Relaxed structures: R-3c LaAlO3(01-12) on Cmcm La3TaO7(100)

2 cells of LaAlO3(01-12) on 1 of La3TaO7(100), with [20-2-1] along [010]; the film is strained by +2.5% and −0.4% in the plane and −0.6% along its normal. The learned potential PET-MAD placed the film on the substrate, for up to three pairs of terminations. DFT then relaxed up to 6 Å on each side of the interface, with the rest of the substrate held and the rest of the film rigid, and the same atoms of each slab alone.

The interface (20 Al, 44 La, 116 O and 8 Ta atoms), relaxed in r2SCAN+rVV10:
188
Lattice="7.5291 0 0 0 7.7489 0 0 0 53.76" pbc="T T F"
La 6.269 1.939 6.571
La 1.255 5.812 6.567
O 4.249 1.937 7.168
O 3.27 5.81 7.171
O 1.351 0.164 7.466
O 1.344 3.712 7.462
O 6.177 4.042 7.466
O 6.182 7.585 7.459
La 3.759 3.874 8.548
La 3.766 7.748 8.545
Ta 0.001 0.001 8.921
O 7.055 1.938 8.905
Ta 7.528 3.874 8.921
O 0.473 5.813 8.899
O 3.924 1.936 10.109
O 3.607 5.812 10.11
O 1.399 0.277 10.247
O 1.405 3.6 10.242
O 6.13 4.15 10.247
O 6.126 7.472 10.241
La 5.926 1.936 11.329
La 1.604 5.811 11.331
La 2.258 1.937 11.818
La 5.271 5.812 11.818
O 0.193 1.937 12.902
O 7.337 5.812 12.902
O 5.162 0.267 12.96
O 5.162 3.608 12.96
O 2.367 4.141 12.96
O 2.367 7.482 12.96
La 0 0 14.352
Ta 3.765 0 14.352
O 3.276 1.937 14.352
La 0 3.875 14.352
Ta 3.765 3.875 14.352
O 4.253 5.812 14.352
O 5.162 0.267 15.743
O 5.162 3.608 15.743
O 2.367 4.141 15.743
O 2.367 7.482 15.743
O 0.193 1.937 15.802
O 7.337 5.812 15.802
La 2.258 1.937 16.885
La 5.271 5.812 16.885
La 6.022 1.937 17.404
La 1.507 5.812 17.404
O 1.397 0.267 18.546
O 3.957 1.937 18.487
O 1.397 3.608 18.546
O 6.132 4.141 18.546
O 3.572 5.812 18.487
O 6.132 7.482 18.546
Ta 0 0 19.937
La 3.765 0 19.937
O 7.041 1.937 19.937
Ta 0 3.875 19.937
La 3.765 3.875 19.937
O 0.488 5.812 19.937
O 1.397 0.267 21.328
O 1.397 3.608 21.328
O 6.132 4.141 21.328
O 6.132 7.482 21.328
O 3.957 1.937 21.387
O 3.572 5.812 21.387
La 6.022 1.937 22.47
La 1.507 5.812 22.47
La 2.265 1.95 22.981
La 5.228 5.795 23.007
O 2.655 4.203 23.903
O 0.218 1.812 24.057
O 5.202 3.613 24.059
O 7.325 5.898 24.068
O 2.458 7.44 24.13
O 5.219 0.264 24.406
La 7.426 3.841 25.42
Ta 3.768 3.871 25.52
O 3.325 1.933 25.553
La 0.008 7.715 25.627
Ta 3.701 7.723 25.578
O 4.223 5.824 25.732
O 2.113 4.067 26.504
O 5.339 3.615 26.687
O 2.056 7.58 26.791
O 0.14 2.134 27.01
O 7.387 5.553 27.009
O 4.511 0.172 27.44
La 2.083 1.943 28.083
La 5.52 5.776 28.23
La 1.789 5.762 28.28
La 5.774 1.933 28.378
O 7.203 7.728 28.439
O 3.549 3.997 28.541
O 1.932 0.018 29.996
O 5.705 3.893 30.092
O 7.525 5.747 30.217
Al 7.516 7.733 30.193
O 3.755 1.9 30.252
O 7.52 2.01 30.309
Al 3.738 3.876 30.279
O 3.751 5.896 30.389
Al 3.717 0.029 30.465
O 5.57 0.021 30.492
O 1.795 3.888 30.46
Al 7.49 3.893 30.498
La 1.834 1.95 32.134
O 3.899 3.829 32.144
La 5.607 5.837 32.149
O 0.161 7.702 32.109
O 3.517 0.101 32.239
La 5.606 1.931 32.166
La 1.85 5.82 32.159
O 7.308 3.952 32.253
O 1.851 3.835 33.886
O 5.615 7.712 33.869
Al 7.501 0.021 34.046
O 7.435 1.946 33.985
O 3.673 5.83 33.981
Al 3.717 0.021 34.074
O 3.785 1.96 34.138
Al 3.731 3.895 34.051
Al 7.488 3.89 34.08
O 0.02 5.834 34.138
O 1.839 0.086 34.203
O 5.603 3.96 34.203
O 7.341 0.104 35.934
La 1.841 1.96 35.929
La 5.611 1.962 35.937
O 0.105 3.819 35.934
O 3.577 3.979 35.934
La 1.846 5.836 35.937
La 5.606 5.834 35.929
O 3.87 7.693 35.934
O 3.665 1.965 37.731
O 5.611 3.834 37.665
O 7.43 5.839 37.731
O 1.847 7.709 37.665
Al 3.728 0.028 37.812
Al 7.493 0.028 37.812
Al 3.729 3.903 37.812
Al 7.493 3.903 37.812
O 0.027 1.967 37.894
O 3.792 5.841 37.894
O 5.61 0.093 37.959
O 1.846 3.967 37.959
O 3.584 0.112 39.69
La 1.853 1.969 39.693
La 5.613 1.967 39.686
O 3.877 3.826 39.69
O 7.348 3.986 39.69
La 1.849 5.842 39.686
La 5.618 5.844 39.693
O 0.112 7.701 39.69
O 1.854 3.842 41.421
O 5.619 7.716 41.421
O 7.437 1.972 41.487
O 3.672 5.847 41.487
Al 3.736 0.036 41.568
Al 7.5 0.036 41.568
O 3.799 1.974 41.65
Al 3.736 3.91 41.568
Al 7.5 3.91 41.568
O 0.035 5.849 41.65
O 1.853 0.1 41.715
O 5.617 3.975 41.715
La 5.627 1.979 43.404
O 0.138 3.799 43.377
La 1.862 5.853 43.404
O 3.903 7.674 43.377
O 7.348 0.128 43.507
La 1.871 1.963 43.537
O 3.583 4.003 43.507
La 5.635 5.837 43.537
Al 3.763 0.017 45.134
Al 7.527 3.891 45.134
O 3.756 1.912 45.217
O 5.666 3.855 45.204
O 7.521 5.787 45.217
O 1.901 7.729 45.204
O 7.428 2.045 45.42
O 3.663 5.92 45.42
Al 7.431 0.129 45.452
O 5.542 0.151 45.513
O 1.778 4.025 45.513
Al 3.667 4.004 45.452
La 5.42 2.174 46.961
La 1.655 6.049 46.961
O 3.969 3.696 47.229
O 0.204 7.571 47.229

The strained slab of R-3c LaAlO3(01-12) alone (20 Al, 20 La and 60 O atoms), relaxed in r2SCAN+rVV10:
100
Lattice="7.5291 0 0 0 7.7489 0 0 0 32" pbc="T T F"
O 7.224 0.254 6.574
O 3.46 4.128 6.574
La 5.755 1.794 6.849
La 1.991 5.668 6.849
Al 3.78 3.827 8.345
O 5.689 3.78 8.268
Al 0.015 7.702 8.345
O 1.925 7.655 8.267
O 3.806 1.878 8.374
O 0.041 5.752 8.374
O 5.562 0.061 8.621
O 7.472 2.009 8.599
O 1.798 3.936 8.621
O 3.707 5.884 8.599
Al 3.702 0.029 8.674
Al 7.467 3.904 8.674
La 1.829 1.965 10.267
O 3.892 3.795 10.293
La 5.594 5.84 10.267
O 0.127 7.67 10.292
O 3.545 0.128 10.432
La 5.603 1.947 10.402
O 7.31 4.002 10.432
La 1.839 5.822 10.402
O 1.848 3.826 12.067
O 5.612 7.7 12.067
Al 7.494 0.014 12.223
O 7.436 1.951 12.154
Al 3.73 3.889 12.223
O 3.672 5.825 12.154
Al 3.721 0.024 12.263
O 3.784 1.958 12.323
Al 7.485 3.899 12.263
O 0.02 5.832 12.323
O 1.838 0.084 12.389
O 5.603 3.958 12.389
O 7.341 0.102 14.12
La 1.841 1.958 14.115
La 5.611 1.96 14.123
O 0.105 3.817 14.119
O 3.576 3.977 14.12
La 1.846 5.835 14.123
La 5.606 5.832 14.115
O 3.869 7.691 14.119
O 3.665 1.963 15.916
O 5.611 3.832 15.851
O 7.429 5.837 15.916
O 1.846 7.707 15.851
Al 3.728 0.026 15.997
Al 7.493 0.026 15.997
Al 3.728 3.901 15.997
Al 7.493 3.901 15.997
O 5.61 0.091 16.145
O 0.027 1.965 16.079
O 1.845 3.966 16.145
O 3.792 5.84 16.079
O 3.584 0.11 17.875
La 1.853 1.967 17.879
La 5.613 1.965 17.871
O 3.876 3.824 17.875
O 7.348 3.984 17.875
La 1.848 5.84 17.871
La 5.618 5.842 17.879
O 0.112 7.699 17.875
O 1.854 3.84 19.607
O 5.618 7.714 19.607
O 7.436 1.97 19.673
O 3.672 5.845 19.673
Al 3.736 0.034 19.753
Al 7.5 0.034 19.753
O 3.799 1.972 19.835
Al 3.735 3.908 19.753
Al 7.5 3.908 19.753
O 0.034 5.847 19.835
O 1.853 0.099 19.901
O 5.617 3.973 19.901
La 5.627 1.977 21.589
O 0.138 3.797 21.562
La 1.862 5.851 21.589
O 3.902 7.672 21.562
O 7.347 0.127 21.693
La 1.87 1.961 21.722
O 3.583 4.001 21.693
La 5.635 5.835 21.722
Al 3.763 0.015 23.319
Al 7.527 3.889 23.319
O 3.756 1.91 23.402
O 5.665 3.853 23.389
O 7.52 5.785 23.402
O 1.901 7.727 23.389
Al 7.431 0.127 23.637
O 7.428 2.043 23.605
Al 3.666 4.002 23.637
O 3.663 5.918 23.605
O 5.542 0.149 23.698
O 1.778 4.024 23.698
La 5.42 2.173 25.146
La 1.655 6.047 25.146
O 3.969 3.695 25.414
O 0.204 7.569 25.414
